Relaxed structures from a DFT study of these cases:
- an O vacancy with added 2 H near the interface of amorphous Al2O3 on amorphous InGaZn4O7
- an O vacancy near the interface of amorphous Al2O3 on amorphous InGaZn4O7

They can include metastable forms and reference structures, such as a clean host or a free molecule. Learned potentials proposed many of the starting structures, and made any amorphous part.

A periodic cell (Al52Ga11H2In11O154Zn44, charge +4), relaxed in r2SCAN:
274
Lattice="11 0 0 0 11 0 0 0 25.5228" pbc="T T T"
Al 3.618 1.35 0.018
Zn 3.551 4.358 0.038
Zn 0.539 1.312 0.13
O 5.503 3.885 0.18
O 8.555 7.743 0.192
Al 10.674 4.561 0.344
Zn 2.298 6.923 0.321
Zn 10.512 7.878 0.421
Zn 5.093 8.643 0.398
Ga 6.641 0.483 0.522
O 6.997 9.716 0.613
In 7.556 5.82 0.671
O 3.208 8.814 0.771
Zn 8.612 2.316 1.381
O 2.984 5.569 1.43
O 6.01 7.193 1.443
O 3.894 1.899 1.694
O 10.41 1.536 1.789
O 6.857 1.357 2.131
O 7.737 3.96 2.056
O 10.825 4.442 2.146
O 0.848 7.587 2.099
In 7.726 8.439 2.143
In 5.692 3.166 2.24
Zn 4.463 6.483 2.34
Zn 1.326 5.688 2.517
O 8.672 6.584 2.574
Zn 2.357 8.845 2.556
Zn 10.646 10.868 2.709
O 1.648 10.645 2.945
Ga 3.035 0.917 3.001
O 9.519 9.336 3.019
Zn 0.304 2.739 3.121
O 4.873 4.834 3.284
Zn 10.447 7.622 3.475
In 8.92 4.779 3.604
O 3.802 7.888 3.572
O 6.951 9.567 3.706
Zn 6.312 0.572 3.82
O 4.38 10.94 3.79
O 2.094 2.314 3.899
O 5.386 2.44 4.416
O 1.938 5.43 4.395
Zn 5.199 8.998 4.393
In 3.423 3.814 4.584
Ga 8.659 9.994 4.647
O 10.192 3.33 4.707
O 10.336 0.17 4.782
Zn 5.763 5.752 4.752
O 0.954 8.367 4.823
Zn 1.151 10.298 4.907
O 9.899 6.333 4.997
Zn 2.624 7.248 4.982
O 7.55 4.958 5.248
O 7.669 0.433 5.368
O 6.398 7.368 5.529
Zn 4.293 0.607 5.646
In 0.341 4.851 5.663
Zn 9.364 1.562 5.861
Ga 8.168 6.828 5.867
O 4.635 4.68 6.006
O 8.926 8.691 5.961
O 2.42 0.196 6.101
In 6.407 3.248 6.137
O 4.985 9.761 6.213
Zn 1.22 1.646 6.267
O 1.784 3.486 6.519
In 10.841 8.101 6.566
O 3.302 7.686 6.738
Zn 6.588 10.782 6.878
O 5.352 1.453 7.095
O 8.178 2.478 7.128
Zn 5.348 8.067 7.114
O 0.486 6.2 7.313
Zn 2.936 9.607 7.299
O 10.757 1.446 7.512
O 8.631 6.767 7.711
Zn 4.654 5.151 7.85
O 0.951 9.341 7.769
Zn 2.256 6.698 7.947
O 6.185 4.048 8.189
Ga 1.842 3.568 8.356
O 6.779 9.63 8.428
Zn 9.671 2.822 8.456
O 5.527 6.772 8.542
Zn 4.146 1.26 8.6
Zn 0.204 10.908 8.624
Zn 6.964 2.351 8.704
O 2.961 5.027 8.783
Zn 7.242 5.617 8.771
Zn 10.15 5.71 8.769
In 8.446 8.503 8.945
O 3.896 10.291 8.964
O 0.249 3.95 9.161
O 2.661 2.239 9.29
O 8.721 4.473 9.335
O 9.538 10.152 9.612
O 2.44 7.628 9.686
O 5.708 1.509 9.946
Zn 5.678 10.416 9.935
O 8.54 2.034 10.083
O 10.414 7.146 10.085
H 3.282 7.351 10.099
Zn 5.78 7.62 10.243
O 7.596 7.16 10.357
O 1.132 10.997 10.411
Zn 3.197 4.694 10.63
In 2.78 9.638 10.643
Ga 8.45 0.296 10.666
Ga 1.034 7.133 10.895
Ga 8.412 3.713 11.019
Zn 0.214 4.263 11.11
In 2.185 1.658 11.301
O 4.439 8.295 11.303
Zn 10.705 9.88 11.337
O 7.055 10.299 11.295
Ga 5.515 2.571 11.412
O 6.629 4.075 11.456
O 1.672 5.522 11.511
O 3.714 0.203 11.679
O 3.863 3.338 11.692
Zn 9.009 6.977 11.665
O 9.56 4.977 11.869
O 1.235 8.659 11.879
O 0.477 2.608 12.062
O 9.511 0.237 12.194
O 9.5 8.61 12.631
H 2.352 4.804 12.947
Ga 10.025 1.81 12.988
O 8.393 2.7 12.998
Zn 7.93 9.774 13.009
O 5.589 1.686 13.143
Zn 7.146 4.898 13.132
Zn 4.866 8.188 13.131
Al 4.13 0.608 13.316
O 2.869 1.775 13.637
Zn 0.167 8.566 13.617
Zn 9.978 5.425 13.793
O 8.213 6.29 13.778
O 2.717 4.74 13.86
Zn 4.217 3.331 13.961
O 3.217 7.68 14.059
O 6.525 8.507 14.088
Ga 7.089 2.166 14.244
Zn 1.315 2.705 14.248
O 4.331 10.138 14.302
O 10.933 1.295 14.444
O 0.495 6.777 14.381
O 6.172 3.946 14.491
O 10.822 3.968 14.564
Al 2.29 6.306 14.59
O 1.282 9.791 14.647
O 7.243 10.912 14.585
Al 2.905 9.182 14.985
Al 7.67 7.435 15.064
Al 5.895 9.88 15.294
Al 0.292 0.001 15.508
O 7.86 1.942 15.911
O 4.312 2.688 15.921
O 9.675 10.364 15.948
O 9.194 7.725 15.974
Al 8.163 0.229 16.098
Al 6.066 4.882 16.065
O 4.291 5.257 16.124
O 6.584 6.548 16.098
Al 0.225 6.848 16.206
Al 10.888 3.888 16.291
O 1.95 6.154 16.305
O 1.586 3.179 16.358
O 5.394 0.086 16.615
Al 3.217 3.892 16.586
O 3.249 8.817 16.606
O 6.646 8.966 16.669
O 10.301 5.498 16.829
O 0.901 0.482 17.001
O 7.534 4.321 16.97
O 0.435 8.362 17.103
Al 9.773 8.994 17.064
Al 4.844 1.632 17.209
O 9.904 2.959 17.341
Al 8.001 2.657 17.582
Al 3.414 6.202 17.572
Al 1.56 1.873 17.687
Al 8.732 5.412 17.701
O 7.771 0.051 17.822
Al 6.38 7.463 17.765
Al 2.049 8.759 17.868
O 3.274 1.512 18.046
Al 6.163 10.233 18.047
O 6.127 2.497 18.137
O 3.114 4.513 18.201
O 5.029 6.434 18.381
O 7.771 6.633 18.529
O 2.493 7.248 18.646
O 9.501 9.466 18.732
O 2.244 10.102 18.946
O 5.839 8.776 19.006
O 8.755 1.952 19.144
O 1.062 2.852 19.054
Al 10.191 3.085 19.222
O 9.169 4.601 19.231
O 5.182 0.211 19.347
Al 8.97 0.182 19.315
Al 3.393 0.365 19.402
Al 5.767 3.082 19.762
Al 2.507 4.078 19.825
O 6.457 4.688 20.082
O 1.094 5.327 20.06
Al 5.183 5.909 20.082
Al 10.008 8.525 20.121
O 3.99 2.99 20.241
Al 8.12 5.658 20.231
O 0.733 8.427 20.186
O 10.69 0.303 20.303
Al 1.979 6.991 20.344
O 9.281 7.032 20.492
Al 1.193 10.167 20.501
Al 5.008 8.622 20.581
O 7.791 10.759 20.595
O 3.578 5.529 20.666
O 2.471 0.437 20.896
Al 6.173 0.329 20.953
O 10.472 3.076 21.041
O 3.294 8.319 20.995
O 6.042 2.071 21.191
O 5.859 7.147 21.167
Al 0.461 4.475 21.448
Al 10.748 1.463 21.729
O 9.566 9.2 21.706
O 5.289 9.965 21.655
Al 4.43 2.562 21.943
O 2.096 3.83 21.956
O 8.343 5.577 22.072
O 1.812 6.639 22.149
Al 9.024 7.314 22.235
Al 8.428 10.466 22.282
O 0.955 10.086 22.426
Al 3.275 5.335 22.52
O 9.236 1.121 22.562
Al 2.366 0.323 22.668
O 4.029 1.106 22.834
O 4.709 4.071 22.849
Al 2.963 8.062 22.764
O 6.832 0.304 22.988
O 1.085 1.637 22.969
O 10.74 4.869 23.013
O 7.617 7.977 23.004
Al 5.972 7.223 23.094
O 4.209 6.823 23.162
O 10.419 7.504 23.337
O 7.533 3.384 23.416
Al 8.922 4.591 23.377
Al 10.616 9.32 23.425
Al 5.069 10.523 23.414
O 3.268 9.818 23.508
Al 7.883 1.664 23.553
Al 1.637 3.275 23.748
Al 0.799 6.361 23.68
Al 6.037 4.231 24.029
O 8.964 9.951 23.953
O 2.271 5.073 24.076
O 5.752 8.86 24.117
O 6.536 5.892 24.226
O 1.92 7.856 24.234
Al 7.697 8.883 24.584
O 3.029 2.729 24.711
Al 2.117 9.555 25.02
O 5.043 0.382 25.124
O 0.399 3.159 25.099
O 0.297 9.539 25.141
O 9.055 4.715 25.16
O 7.991 1.467 25.278
O 2.179 0.318 25.461
O 0.358 6.125 25.459

A periodic cell (Al52Ga11H2In11O154Zn44, charge +4), relaxed in r2SCAN:
274
Lattice="11 0 0 0 11 0 0 0 25.5228" pbc="T T T"
O 2.187 0.297 0.021
Zn 0.538 1.298 0.118
Al 3.613 1.339 0.054
Zn 3.585 4.322 0.076
Zn 2.435 6.811 0.14
O 5.525 3.868 0.178
O 8.567 7.757 0.205
Al 10.678 4.577 0.347
Zn 10.541 7.887 0.441
Zn 5.098 8.653 0.4
Ga 6.648 0.497 0.516
O 6.999 9.729 0.618
In 7.562 5.838 0.663
O 3.206 8.764 0.749
Zn 8.622 2.332 1.374
O 2.999 5.577 1.44
O 6.013 7.206 1.451
O 3.896 1.921 1.721
O 10.418 1.555 1.796
O 6.86 1.37 2.13
O 7.752 3.975 2.062
O 0.791 7.624 2.138
In 7.726 8.457 2.148
In 5.71 3.184 2.246
O 10.827 4.467 2.152
Zn 4.463 6.51 2.35
Zn 1.32 5.749 2.478
Zn 2.334 8.835 2.513
O 8.659 6.608 2.602
Zn 10.652 10.886 2.704
Ga 3.029 0.934 3.017
O 9.51 9.37 3.028
O 1.654 10.65 2.955
Zn 0.308 2.769 3.121
O 4.889 4.858 3.295
Zn 10.424 7.651 3.517
In 8.929 4.801 3.612
O 3.786 7.912 3.578
O 6.944 9.58 3.717
Zn 6.314 0.586 3.814
O 4.381 10.964 3.806
O 2.09 2.328 3.943
O 5.383 2.462 4.426
O 1.931 5.455 4.384
Zn 5.179 9.032 4.381
In 3.427 3.853 4.575
Ga 8.663 10.025 4.646
O 10.21 3.359 4.724
O 10.337 0.203 4.786
Zn 5.768 5.777 4.768
O 0.952 8.407 4.872
Zn 1.15 10.337 4.901
O 9.899 6.354 5.021
Zn 2.607 7.273 4.983
O 7.552 4.981 5.254
O 7.666 0.457 5.367
O 6.402 7.386 5.556
Zn 4.296 0.635 5.655
In 0.354 4.889 5.678
Zn 9.374 1.6 5.851
Ga 8.18 6.869 5.876
O 4.615 4.714 6.026
O 8.944 8.726 5.96
O 2.414 0.229 6.116
In 6.412 3.276 6.125
O 4.974 9.773 6.218
Zn 1.241 1.712 6.257
O 1.792 3.548 6.587
In 10.852 8.158 6.613
O 3.275 7.706 6.756
Zn 6.594 10.77 6.857
O 5.359 1.464 7.111
O 8.181 2.506 7.114
Zn 5.32 8.062 7.1
O 0.489 6.244 7.337
Zn 2.926 9.635 7.275
O 10.772 1.5 7.51
O 8.623 6.824 7.724
Zn 4.596 5.103 7.897
O 0.952 9.373 7.868
Zn 2.257 6.709 7.978
O 6.184 4.085 8.169
Zn 9.683 2.862 8.447
Ga 1.84 3.608 8.43
O 6.805 9.611 8.42
Zn 4.117 1.322 8.588
O 5.443 6.78 8.567
Zn 0.169 10.976 8.647
Zn 6.969 2.386 8.68
Zn 7.237 5.659 8.714
Zn 10.156 5.749 8.788
O 2.948 5.075 8.92
O 3.903 10.314 8.933
In 8.519 8.543 9.008
O 0.247 4.003 9.219
O 2.662 2.269 9.347
O 8.714 4.51 9.267
O 2.516 7.689 9.744
O 9.524 10.241 9.678
Zn 5.735 10.551 9.796
O 5.7 1.573 9.926
H 3.32 7.226 10.017
O 8.52 2.081 10.069
O 10.396 7.226 10.068
Zn 5.816 7.645 10.176
O 1.098 0.103 10.436
O 7.615 7.181 10.354
In 2.702 9.733 10.555
Ga 8.431 0.377 10.741
Zn 3.091 4.748 10.829
Ga 8.395 3.775 10.948
Ga 1 7.231 10.905
Zn 0.253 4.328 11.175
O 7.008 10.335 11.303
In 2.2 1.688 11.387
Ga 5.527 2.599 11.425
O 6.622 4.109 11.429
Zn 10.695 10.042 11.445
O 4.781 8.488 11.532
O 3.791 0.142 11.612
O 1.627 5.679 11.633
Zn 8.962 7.005 11.723
H 5.349 9.275 11.682
O 3.88 3.365 11.758
O 9.541 5 11.826
O 1.227 8.766 11.865
O 0.476 2.67 12.088
O 9.458 0.368 12.283
O 9.491 8.672 12.628
O 8.303 2.751 13.016
Zn 7.957 9.854 13.046
O 5.575 1.649 13.133
Ga 10.011 1.997 13.132
Zn 7.239 4.776 13.177
Al 4.143 0.513 13.278
Zn 4.91 7.889 13.448
O 2.834 1.624 13.541
Zn 0.133 8.531 13.628
O 8.218 6.301 13.715
Zn 9.965 5.391 13.773
Zn 4.196 3.277 13.914
O 3.144 7.54 13.98
O 6.566 8.487 14.121
Zn 1.377 2.752 14.219
Ga 7.038 2.155 14.276
O 2.629 4.432 14.3
O 0.43 6.689 14.323
O 4.316 10.042 14.293
O 0.05 1.236 14.384
O 10.524 3.758 14.478
O 6.168 3.928 14.517
Al 2.192 6.122 14.456
O 7.218 10.899 14.603
O 1.265 9.691 14.68
Al 7.734 7.412 15.046
Al 2.883 9.065 14.959
Al 5.866 9.89 15.331
Al 0.324 10.981 15.502
O 7.853 1.927 15.909
O 4.185 2.757 15.874
O 9.249 7.743 15.928
O 9.685 10.372 15.948
Al 8.164 0.218 16.108
Al 6.067 4.896 16.081
O 4.361 5.392 16.093
O 6.689 6.541 16.116
Al 10.737 3.765 16.213
Al 3.028 4.113 16.229
O 1.933 6.112 16.226
Al 0.218 6.788 16.188
O 1.439 3.166 16.313
O 5.353 0.134 16.608
O 3.27 8.695 16.573
O 10.239 5.425 16.724
O 6.614 8.995 16.697
O 0.921 0.46 17
O 7.5 4.282 17.007
Al 4.754 1.715 17.145
O 0.446 8.301 17.103
Al 9.811 8.991 17.056
O 9.829 2.886 17.361
Al 3.475 6.214 17.522
Al 1.566 1.9 17.624
Al 7.943 2.602 17.615
Al 8.713 5.373 17.693
O 7.754 0.084 17.829
Al 6.41 7.479 17.786
Al 2.065 8.703 17.852
O 3.247 1.489 18.037
O 3.079 4.504 18.005
O 6.074 2.479 18.121
Al 6.129 10.273 18.06
O 5.058 6.448 18.394
O 7.799 6.627 18.528
O 2.501 7.196 18.624
O 9.492 9.461 18.718
O 2.258 10.049 18.925
O 1.055 2.857 19.009
O 5.861 8.791 19.023
O 8.711 1.957 19.209
Al 10.179 3.064 19.226
O 9.198 4.602 19.229
Al 8.952 0.181 19.332
O 5.154 0.192 19.373
Al 3.372 0.345 19.37
Al 2.488 4.078 19.611
Al 5.727 3.09 19.742
O 6.458 4.684 20.076
O 1.124 5.277 20.054
Al 5.189 5.914 20.09
Al 10.004 8.517 20.112
O 3.943 3.035 20.189
Al 8.136 5.644 20.227
O 0.731 8.395 20.17
O 10.68 0.282 20.294
Al 2.01 6.95 20.331
O 9.275 7.03 20.495
Al 1.19 10.138 20.474
O 3.568 5.544 20.639
Al 5.011 8.632 20.585
O 7.761 10.756 20.601
O 2.446 0.43 20.867
Al 6.142 0.344 20.963
O 10.516 3.047 21.041
O 3.289 8.319 20.984
O 5.972 2.084 21.177
O 5.852 7.153 21.182
Al 0.531 4.423 21.46
Al 10.754 1.433 21.733
O 9.552 9.199 21.698
O 5.279 9.966 21.676
Al 4.343 2.595 21.911
O 2.135 3.8 22.063
O 8.342 5.573 22.075
O 1.807 6.613 22.142
Al 9.009 7.315 22.23
Al 8.41 10.465 22.276
O 0.951 10.068 22.401
Al 3.275 5.331 22.519
Al 2.359 0.314 22.641
O 9.231 1.115 22.555
Al 2.946 8.075 22.743
O 3.999 1.123 22.817
O 4.71 4.083 22.842
O 6.818 0.323 22.992
O 1.074 1.605 23.005
O 10.759 4.857 23.005
O 7.61 7.973 23.017
Al 5.96 7.234 23.101
O 4.192 6.842 23.17
O 10.401 7.503 23.332
O 7.545 3.388 23.414
Al 8.941 4.587 23.367
Al 10.608 9.32 23.414
Al 5.057 10.54 23.418
Al 7.885 1.668 23.549
O 3.255 9.834 23.514
Al 0.773 6.367 23.663
Al 1.644 3.266 23.787
O 8.955 9.955 23.947
Al 6.042 4.23 24.015
O 2.304 5.109 24.129
O 5.751 8.874 24.124
O 6.514 5.898 24.237
O 1.889 7.878 24.201
Al 7.699 8.886 24.589
O 3.025 2.716 24.748
Al 2.111 9.55 25.026
O 5.04 0.393 25.132
O 0.398 3.162 25.119
O 0.29 9.559 25.13
O 9.062 4.73 25.153
O 8.002 1.475 25.277
O 0.372 6.137 25.461

A periodic cell (Al52Ga11H2In11O154Zn44, charge +4), relaxed in r2SCAN:
274
Lattice="11 0 0 0 11 0 0 0 25.5228" pbc="T T T"
Zn 0.534 1.324 0.096
Al 3.591 1.323 0.056
Zn 3.566 4.318 0.089
Zn 2.444 6.797 0.131
O 5.504 3.869 0.178
O 8.54 7.712 0.229
Al 10.669 4.581 0.351
Zn 5.093 8.633 0.403
Ga 6.643 0.486 0.507
Zn 10.529 7.868 0.473
In 7.512 5.798 0.637
O 6.99 9.714 0.629
O 3.199 8.758 0.75
Zn 8.59 2.377 1.35
O 2.969 5.573 1.453
O 5.993 7.176 1.483
O 3.833 1.887 1.734
O 10.395 1.585 1.764
O 7.705 4.024 2.014
O 6.828 1.381 2.115
O 10.797 4.457 2.157
O 0.744 7.617 2.197
In 7.714 8.422 2.154
In 5.656 3.176 2.259
Zn 4.437 6.478 2.398
Zn 1.286 5.744 2.492
Zn 2.298 8.821 2.491
Zn 10.64 10.884 2.596
O 8.723 6.643 2.725
O 1.607 10.625 2.947
Ga 2.989 0.914 3.05
O 9.475 9.416 2.984
Zn 0.274 2.763 3.132
O 4.814 4.821 3.322
In 8.883 4.775 3.643
Zn 10.345 7.66 3.574
O 3.702 7.87 3.601
Zn 6.194 0.566 3.75
O 6.907 9.553 3.705
O 4.306 10.851 3.789
O 2.023 2.267 4.02
Zn 5.123 9.003 4.265
O 5.169 2.357 4.352
O 1.856 5.434 4.416
In 3.379 3.821 4.645
Ga 8.627 10.16 4.55
O 10.286 0.278 4.715
O 10.229 3.373 4.751
Zn 5.896 5.496 4.792
Zn 1.026 10.29 4.871
Zn 2.464 7.27 4.981
O 0.782 8.361 4.955
O 7.454 4.405 5.089
O 9.7 6.334 5.243
O 7.566 0.572 5.264
O 6.466 7.139 5.566
Zn 4.219 0.404 5.687
Zn 9.422 1.665 5.816
In 0.292 4.915 5.757
O 8.914 8.94 5.933
Ga 8.204 7.194 6.032
O 2.34 0.089 6.09
Zn 1.314 1.715 6.138
In 6.382 2.924 6.064
O 4.668 4.551 6.086
O 5.122 9.601 6.168
O 1.778 3.568 6.591
O 3.161 7.672 6.763
Zn 5.127 7.793 6.841
In 10.75 8.204 6.771
Zn 6.614 10.679 6.777
O 5.268 1.341 7.06
O 8.247 2.332 7.214
O 0.444 6.265 7.411
Zn 2.755 9.58 7.391
O 10.927 1.51 7.506
Zn 4.7 4.877 7.948
O 8.643 7.295 7.918
O 0.865 9.384 7.979
Zn 2.228 6.658 8.095
O 6.215 3.696 8.214
Zn 9.737 2.773 8.437
Ga 1.789 3.552 8.439
H 7.079 4.133 8.37
O 5.513 6.655 8.452
Zn 4.115 1.225 8.642
Zn 7.035 1.724 8.622
O 7.012 10.433 8.64
Zn 0.282 0.064 8.745
O 2.993 4.975 8.895
Zn 10.121 5.842 8.861
O 3.841 10.272 8.877
O 0.151 4.006 9.199
O 8.469 4.791 9.16
Zn 7.269 6.28 9.165
In 8.342 8.963 9.25
O 2.626 2.217 9.339
Zn 4.585 7.539 9.78
O 2.608 7.631 9.757
O 9.666 10.412 9.837
O 5.68 1.527 9.997
O 8.598 2.193 10.084
O 10.481 7.206 10.219
Zn 5.615 10.507 10.23
O 1.199 0.065 10.545
In 2.82 9.686 10.632
O 7.541 7.574 10.662
Ga 8.343 3.905 10.803
Zn 3.125 4.808 10.833
Ga 8.574 0.54 10.895
Ga 1.165 7.23 10.89
O 4.845 8.759 11.128
Zn 0.279 4.334 11.187
In 2.256 1.717 11.421
Ga 5.547 2.646 11.419
O 6.625 4.165 11.425
Zn 10.83 10.083 11.548
O 7.241 10.394 11.478
O 3.872 0.231 11.591
O 1.656 5.651 11.696
Zn 9.137 7.091 11.749
O 3.896 3.397 11.754
O 9.53 4.986 11.756
O 1.461 8.675 12.003
O 0.543 2.714 12.139
Zn 6.46 8.514 12.123
O 9.612 0.497 12.415
O 9.694 8.785 12.673
H 2.735 7.869 13.033
O 5.615 1.704 13.141
O 8.312 2.794 13.104
Zn 7.33 4.745 13.196
Al 4.216 0.536 13.275
Ga 10.069 2.168 13.262
Zn 8.346 10.099 13.281
O 2.893 1.623 13.559
Zn 9.988 5.413 13.734
O 8.279 6.346 13.653
Zn 0.29 8.562 13.706
Zn 4.258 3.308 13.919
O 3.036 7.582 13.924
O 6.828 8.633 14.02
Ga 7.058 2.166 14.336
Zn 1.475 2.737 14.264
O 2.658 4.422 14.329
O 0.426 6.68 14.322
O 4.387 10.096 14.305
O 0.1 1.314 14.49
O 10.539 3.8 14.486
O 6.194 3.96 14.53
Al 2.168 6.089 14.471
O 7.27 0.041 14.646
O 1.384 9.766 14.747
Al 7.794 7.456 15
Al 3.021 9.116 14.979
Al 5.952 9.896 15.243
Al 0.375 0.019 15.558
O 4.224 2.769 15.889
O 9.31 7.755 15.922
O 9.704 10.399 15.936
O 7.89 1.99 15.984
Al 6.085 4.951 16.061
O 4.372 5.421 16.086
O 6.736 6.582 16.065
Al 8.202 0.288 16.174
Al 10.77 3.793 16.229
O 1.931 6.147 16.225
Al 0.204 6.824 16.185
O 1.468 3.187 16.341
Al 3.078 4.114 16.252
O 5.391 0.146 16.594
O 3.329 8.604 16.573
O 6.643 9.007 16.645
O 10.26 5.448 16.737
O 7.496 4.336 17.027
O 0.884 0.485 17.093
O 0.475 8.338 17.094
Al 9.835 9.02 17.06
Al 4.788 1.716 17.151
O 9.857 2.937 17.386
Al 3.488 6.259 17.497
Al 1.582 1.925 17.657
Al 7.955 2.679 17.656
Al 8.732 5.408 17.697
Al 6.43 7.498 17.747
Al 2.096 8.7 17.839
O 7.773 0.059 17.863
O 3.266 1.493 18.034
O 3.103 4.537 18.012
Al 6.137 10.275 18.027
O 6.095 2.492 18.145
O 5.078 6.467 18.371
O 7.814 6.662 18.521
O 2.506 7.201 18.631
O 9.52 9.47 18.727
O 2.287 10.04 18.919
O 1.078 2.882 19.04
O 5.869 8.8 18.993
O 8.733 1.966 19.212
Al 10.195 3.086 19.235
O 9.189 4.615 19.235
Al 8.965 0.189 19.345
O 5.166 0.192 19.365
Al 3.386 0.346 19.368
Al 2.504 4.108 19.615
Al 5.727 3.103 19.755
O 6.458 4.699 20.076
O 1.124 5.294 20.057
Al 5.191 5.932 20.065
Al 10.01 8.524 20.124
O 3.945 3.039 20.193
Al 8.128 5.661 20.227
O 0.736 8.402 20.186
O 10.691 0.286 20.309
Al 2.01 6.962 20.331
O 9.278 7.037 20.502
Al 1.202 10.14 20.471
O 3.576 5.549 20.633
Al 5.019 8.645 20.563
O 7.776 10.765 20.618
Al 6.15 0.344 20.948
O 2.457 0.421 20.868
O 3.299 8.324 20.98
O 10.511 3.057 21.052
O 5.972 2.083 21.183
O 5.858 7.166 21.167
Al 0.534 4.432 21.459
Al 10.753 1.44 21.74
O 9.554 9.2 21.714
O 5.29 9.968 21.67
Al 4.339 2.588 21.909
O 2.135 3.809 22.062
O 8.339 5.575 22.075
O 1.812 6.616 22.143
Al 9.012 7.313 22.236
Al 8.411 10.463 22.295
O 0.954 10.067 22.422
Al 3.278 5.334 22.513
Al 2.358 0.311 22.647
O 9.236 1.113 22.574
Al 2.951 8.076 22.738
O 3.996 1.121 22.823
O 4.7 4.077 22.838
O 6.819 0.318 23.008
O 1.077 1.612 23.003
O 10.761 4.866 23.002
O 7.611 7.962 23.027
Al 5.958 7.234 23.087
O 4.194 6.841 23.161
O 10.399 7.498 23.342
O 7.537 3.389 23.416
Al 8.943 4.583 23.359
Al 10.606 9.312 23.428
Al 5.058 10.538 23.416
O 3.262 9.825 23.512
Al 7.879 1.67 23.55
Al 0.774 6.368 23.665
Al 1.648 3.273 23.782
Al 6.024 4.22 24.009
O 8.951 9.94 23.968
O 2.309 5.114 24.13
O 5.749 8.864 24.129
O 6.493 5.89 24.228
O 1.895 7.873 24.199
Al 7.693 8.868 24.602
O 3.016 2.712 24.757
Al 2.102 9.538 25.018
O 5.027 0.383 25.139
O 0.397 3.18 25.108
O 9.06 4.731 25.144
O 0.281 9.526 25.155
O 7.995 1.471 25.277
O 2.16 0.289 25.51
O 0.375 6.139 25.472
